Relaxed structures: Fm-3m SrF2(110) on P-4m2 InGaP2(100) [zincblende (110)]

3 cells of SrF2(110) on 3 of InGaP2(100), with [1-1-2] along [011]; the film is strained by −1.1% and −2.4% in the plane and +1.6% along its normal. The learned potential PET-MAD placed the film on the substrate, for up to three pairs of terminations. DFT then relaxed up to 6 Å on each side of the interface, with the rest of the substrate held and the rest of the film rigid, and the same atoms of each slab alone.

The interface (54 F, 18 Ga, 18 In, 36 P and 27 Sr atoms), relaxed in r2SCAN+rVV10:
153
Lattice="3.9847 5.7092 0 -7.9693 5.7092 0 0 0 56" pbc="T T F"
P -0.005 1.449 7.23
P -3.989 7.159 7.23
P -0.005 7.159 7.23
Ga -1.996 2.497 7.924
Ga -5.981 8.206 7.924
Ga -1.996 8.206 7.924
In 0.002 0.016 9.367
In -3.983 5.725 9.367
In 0.002 5.725 9.367
P -1.992 4.179 9.541
P 1.992 4.179 9.541
P -1.992 9.888 9.541
P 0.002 1.523 11.451
Ga -1.99 2.837 11.515
P -3.983 7.232 11.451
P 0.002 7.232 11.451
Ga -5.975 8.547 11.515
Ga -1.99 8.547 11.515
In 0 0 13.473
P -1.992 4.161 13.473
P 1.992 4.161 13.473
In -3.985 5.709 13.473
In 0 5.709 13.473
P -1.992 9.87 13.473
P 0 1.548 15.466
Ga -1.992 2.855 15.466
Ga 1.992 2.855 15.466
P -3.985 7.257 15.466
P 0 7.257 15.466
Ga -1.992 8.564 15.466
In 0 0 17.458
P -1.992 4.161 17.458
P 1.992 4.161 17.458
In -3.985 5.709 17.458
In 0 5.709 17.458
P -1.992 9.87 17.458
P 0 1.548 19.451
Ga -1.992 2.855 19.451
Ga 1.992 2.855 19.451
P -3.985 7.257 19.451
P 0 7.257 19.451
Ga -1.992 8.564 19.451
In 0 0 21.443
P -1.992 4.161 21.443
P 1.992 4.161 21.443
In -3.985 5.709 21.443
In 0 5.709 21.443
P -1.992 9.87 21.443
P 0 1.548 23.435
Ga -1.992 2.855 23.435
Ga 1.992 2.855 23.435
P -3.985 7.257 23.435
P 0 7.257 23.435
Ga -1.992 8.564 23.435
P 1.978 4.137 25.438
P -1.997 4.152 25.428
In -0.008 5.719 25.445
P -1.981 9.871 25.411
In -3.99 11.395 25.395
In -3.974 5.731 25.455
P -0.016 1.555 27.396
Ga -1.998 2.884 27.446
Ga -5.966 8.542 27.446
Ga -2.012 8.613 27.426
P -3.966 7.245 27.485
P -0.017 7.296 27.458
In -4.057 11.064 28.968
In -0.01 5.468 29.16
In -3.9 5.516 29.349
P -1.968 3.946 29.517
P 1.956 3.975 29.507
P -1.98 9.792 29.476
F -3.521 6.501 31.169
F -0.09 5.956 31.453
Sr -1.643 7.75 32.049
F -0.763 1.219 32.126
Sr -0.034 3.528 32.064
F -4.692 4.214 32.363
Sr -6.63 5.651 32.352
F -6.144 7.939 32.425
F -3.452 9.173 32.437
F -1.436 3.355 34.076
F 1.141 4.329 34.122
Sr 1.913 6.631 34.175
F -2.709 6.986 34.174
F -0.126 7.941 34.173
Sr -3.48 4.669 34.309
Sr -4.759 8.53 34.26
F -5.401 6.13 34.405
F -4.089 10.949 34.364
F -0.826 1.441 36.272
Sr -0.105 3.785 36.278
F -4.749 4.192 36.33
F -2.119 5.164 36.323
F 0.592 6.138 36.293
Sr -1.437 7.535 36.281
F -6.102 8.078 36.33
F -3.427 8.969 36.328
Sr -6.77 5.673 36.359
F -1.427 3.287 38.38
F 1.197 4.236 38.38
Sr -3.436 4.713 38.38
F -5.444 6.139 38.38
Sr 1.877 6.616 38.38
F -2.755 7.093 38.38
F -0.131 8.042 38.38
Sr -4.764 8.519 38.38
F -4.083 10.899 38.38
F -0.795 1.382 40.454
Sr -0.115 3.761 40.455
F -4.747 4.238 40.454
F -2.123 5.188 40.454
Sr -6.756 5.664 40.455
F 0.565 6.141 40.454
Sr -1.443 7.567 40.455
F -6.076 8.044 40.454
F -3.452 8.994 40.454
F -1.427 3.287 42.529
F 1.197 4.236 42.529
Sr -3.436 4.713 42.529
F -5.444 6.139 42.529
Sr 1.877 6.616 42.529
F -2.755 7.093 42.529
F -0.131 8.042 42.529
Sr -4.764 8.519 42.529
F -4.083 10.899 42.529
F -0.797 1.38 44.614
Sr -0.115 3.761 44.583
F -4.741 4.238 44.614
F -2.126 5.186 44.614
Sr -6.756 5.664 44.583
F 0.572 6.141 44.614
Sr -1.443 7.567 44.583
F -6.069 8.044 44.614
F -3.454 8.992 44.614
F -1.427 3.283 46.654
F 1.198 4.233 46.652
Sr -3.436 4.709 46.731
F -5.443 6.136 46.652
Sr 1.877 6.612 46.731
F -2.756 7.089 46.654
F -0.13 8.039 46.652
Sr -4.764 8.515 46.731
F -4.084 10.895 46.654
Sr -0.114 3.756 48.605
Sr -6.755 5.659 48.605
Sr -1.443 7.562 48.605
F -0.725 1.405 48.736
F -4.81 4.205 48.734
F -2.053 5.211 48.736
F 0.503 6.109 48.734
F -6.138 8.012 48.734
F -3.381 9.017 48.736

The strained slab of Fm-3m SrF2(110) alone (54 F and 27 Sr atoms), relaxed in r2SCAN+rVV10:
81
Lattice="3.9847 5.7092 0 -7.9693 5.7092 0 0 0 30.24" pbc="T T F"
F -0.729 1.411 6.84
F -4.813 4.212 6.838
F -2.057 5.217 6.839
F 0.5 6.115 6.838
F -6.141 8.018 6.839
F -3.385 9.023 6.839
Sr -0.116 3.762 6.971
Sr -6.758 5.665 6.971
Sr -1.445 7.569 6.97
Sr -3.438 4.716 8.84
Sr 1.875 6.619 8.841
Sr -4.766 8.523 8.841
F -1.429 3.289 8.922
F 1.197 4.24 8.921
F -5.444 6.143 8.921
F -2.758 7.096 8.921
F -0.132 8.046 8.92
F -4.086 10.902 8.922
F -0.799 1.387 10.962
Sr -0.118 3.767 10.993
F -4.744 4.244 10.963
F -2.128 5.194 10.963
Sr -6.758 5.67 10.993
F 0.568 6.148 10.963
Sr -1.445 7.574 10.993
F -6.072 8.051 10.963
F -3.456 8.999 10.963
F -1.429 3.293 13.046
F 1.195 4.243 13.046
Sr -3.438 4.72 13.046
F -5.446 6.146 13.046
Sr 1.875 6.623 13.046
F -2.757 7.099 13.046
F -0.134 8.049 13.046
Sr -4.766 8.526 13.046
F -4.086 10.906 13.046
F -0.798 1.388 15.12
Sr -0.117 3.768 15.121
F -4.75 4.245 15.12
F -2.126 5.194 15.12
Sr -6.758 5.671 15.121
F 0.563 6.148 15.12
Sr -1.446 7.574 15.121
F -6.078 8.051 15.12
F -3.454 9.001 15.12
F -1.429 3.293 17.195
F 1.195 4.243 17.195
Sr -3.438 4.72 17.195
F -5.446 6.146 17.195
Sr 1.875 6.623 17.195
F -2.757 7.099 17.195
F -0.134 8.049 17.195
Sr -4.766 8.526 17.195
F -4.086 10.906 17.195
Sr -0.117 3.768 19.249
Sr -6.758 5.671 19.249
Sr -1.446 7.574 19.249
F -0.8 1.386 19.28
F -4.744 4.245 19.28
F -2.128 5.192 19.28
F 0.569 6.148 19.28
F -6.072 8.051 19.28
F -3.456 8.999 19.28
F -1.43 3.289 21.32
F 1.196 4.239 21.319
F -5.445 6.142 21.319
F -2.758 7.096 21.32
F -0.133 8.046 21.319
F -4.086 10.902 21.32
Sr -3.438 4.716 21.398
Sr 1.875 6.619 21.398
Sr -4.766 8.522 21.398
Sr -0.117 3.762 23.271
Sr -6.758 5.665 23.271
Sr -1.445 7.568 23.271
F -0.727 1.411 23.402
F -4.812 4.212 23.4
F -2.055 5.217 23.402
F 0.501 6.115 23.4
F -6.14 8.018 23.4
F -3.384 9.023 23.402

The interface (54 F, 18 Ga, 18 In, 36 P and 27 Sr atoms), relaxed in r2SCAN+rVV10:
153
Lattice="3.9847 5.7092 0 -7.9693 5.7092 0 0 0 56" pbc="T T F"
P -1.998 3.951 7.172
P 1.987 3.951 7.172
P -1.998 9.66 7.172
In -3.991 5.305 7.738
In -0.006 5.305 7.738
In -3.991 11.014 7.738
P 0.001 1.534 9.311
Ga -1.99 2.845 9.282
P -3.984 7.243 9.311
P 0.001 7.243 9.311
Ga -5.975 8.554 9.282
Ga -1.99 8.554 9.282
P -1.993 4.134 11.311
P 1.992 4.134 11.311
In -3.984 5.697 11.343
In 0.001 5.697 11.343
P -1.993 9.843 11.311
In -3.984 11.406 11.343
P 0 1.548 13.312
Ga -1.992 2.855 13.312
Ga 1.992 2.855 13.312
P -3.985 7.257 13.312
P 0 7.257 13.312
Ga -1.992 8.564 13.312
In 0 0 15.304
P -1.992 4.161 15.304
P 1.992 4.161 15.304
In -3.985 5.709 15.304
In 0 5.709 15.304
P -1.992 9.87 15.304
P 0 1.548 17.297
Ga -1.992 2.855 17.297
Ga 1.992 2.855 17.297
P -3.985 7.257 17.297
P 0 7.257 17.297
Ga -1.992 8.564 17.297
In 0 0 19.289
P -1.992 4.161 19.289
P 1.992 4.161 19.289
In -3.985 5.709 19.289
In 0 5.709 19.289
P -1.992 9.87 19.289
P 0 1.548 21.282
Ga -1.992 2.855 21.282
Ga 1.992 2.855 21.282
P -3.985 7.257 21.282
P 0 7.257 21.282
Ga -1.992 8.564 21.282
In 0 0 23.274
P -1.992 4.161 23.274
P 1.992 4.161 23.274
In -3.985 5.709 23.274
In 0 5.709 23.274
P -1.992 9.87 23.274
Ga -1.987 2.838 25.235
Ga -5.973 8.549 25.227
Ga -2.007 8.551 25.236
P 0.006 1.527 25.299
P -3.987 7.217 25.316
P -0.01 7.247 25.293
P 2.012 4.196 27.148
P -1.999 4.165 27.225
P -2.013 9.896 27.216
In 0.008 5.696 27.318
In -0.008 0.057 27.398
In -3.996 5.724 27.413
Ga -1.951 2.471 28.843
Ga -2.029 8.195 28.81
Ga -5.968 8.468 28.992
P -0.004 7.153 29.442
P 0.042 1.464 29.519
P -4.01 7.182 29.5
F 2.045 4.008 30.383
Sr -5.834 6.243 32.207
F -2.575 9.653 32.24
Sr 0.806 4.798 32.27
F -3.893 4.914 32.386
F -1.175 6.052 32.376
F 1.598 7.075 32.361
Sr -0.473 8.329 32.433
F 0.84 2.444 32.694
F 2.248 5.016 34.227
F -4.523 7.024 34.172
Sr -1.003 1.78 34.284
Sr -2.498 5.525 34.306
F -7.042 5.915 34.324
F -3.097 3.127 34.407
F -0.458 4.187 34.351
F -1.779 7.904 34.431
Sr -3.742 9.316 34.388
F 0.24 2.216 36.391
Sr 0.898 4.6 36.375
F -3.764 5.083 36.395
F -1.114 6.012 36.412
Sr -5.75 6.492 36.387
F 1.626 6.944 36.367
Sr -0.408 8.373 36.433
F -5.06 8.86 36.399
F -2.437 9.816 36.407
Sr -1.088 1.731 38.463
F -3.096 3.157 38.462
F -0.407 4.111 38.462
F 2.216 5.061 38.462
Sr -2.416 5.537 38.463
F -7.049 6.014 38.462
F -4.425 6.964 38.462
F -1.736 7.917 38.462
Sr -3.744 9.343 38.463
F 0.224 2.206 40.537
Sr 0.904 4.586 40.537
F -3.728 5.063 40.537
F -1.104 6.012 40.537
Sr -5.737 6.489 40.537
F 1.585 6.966 40.537
Sr -0.424 8.392 40.537
F -5.056 8.869 40.537
F -2.432 9.818 40.537
Sr -1.088 1.731 42.611
F -3.096 3.157 42.611
F -0.407 4.111 42.611
F 2.216 5.061 42.611
Sr -2.416 5.537 42.611
F -7.049 6.014 42.611
F -4.425 6.964 42.611
F -1.736 7.917 42.611
Sr -3.744 9.343 42.611
F 0.222 2.204 44.697
Sr 0.904 4.585 44.665
F -3.722 5.062 44.696
F -1.106 6.01 44.697
Sr -5.737 6.489 44.665
F 1.591 6.965 44.696
Sr -0.424 8.392 44.665
F -5.05 8.868 44.696
F -2.434 9.816 44.697
F -3.096 3.154 46.735
F -0.408 4.107 46.736
F 2.217 5.057 46.735
F -7.049 6.01 46.736
F -4.424 6.96 46.735
F -1.736 7.913 46.736
Sr -1.088 1.728 46.814
Sr -2.416 5.534 46.814
Sr -3.745 9.34 46.814
Sr 0.905 4.58 48.687
Sr -5.736 6.483 48.687
Sr -0.423 8.386 48.687
F 0.294 2.229 48.818
F -3.791 5.03 48.817
F -1.034 6.035 48.818
F 1.522 6.933 48.817
F -5.119 8.836 48.817
F -2.362 9.841 48.818
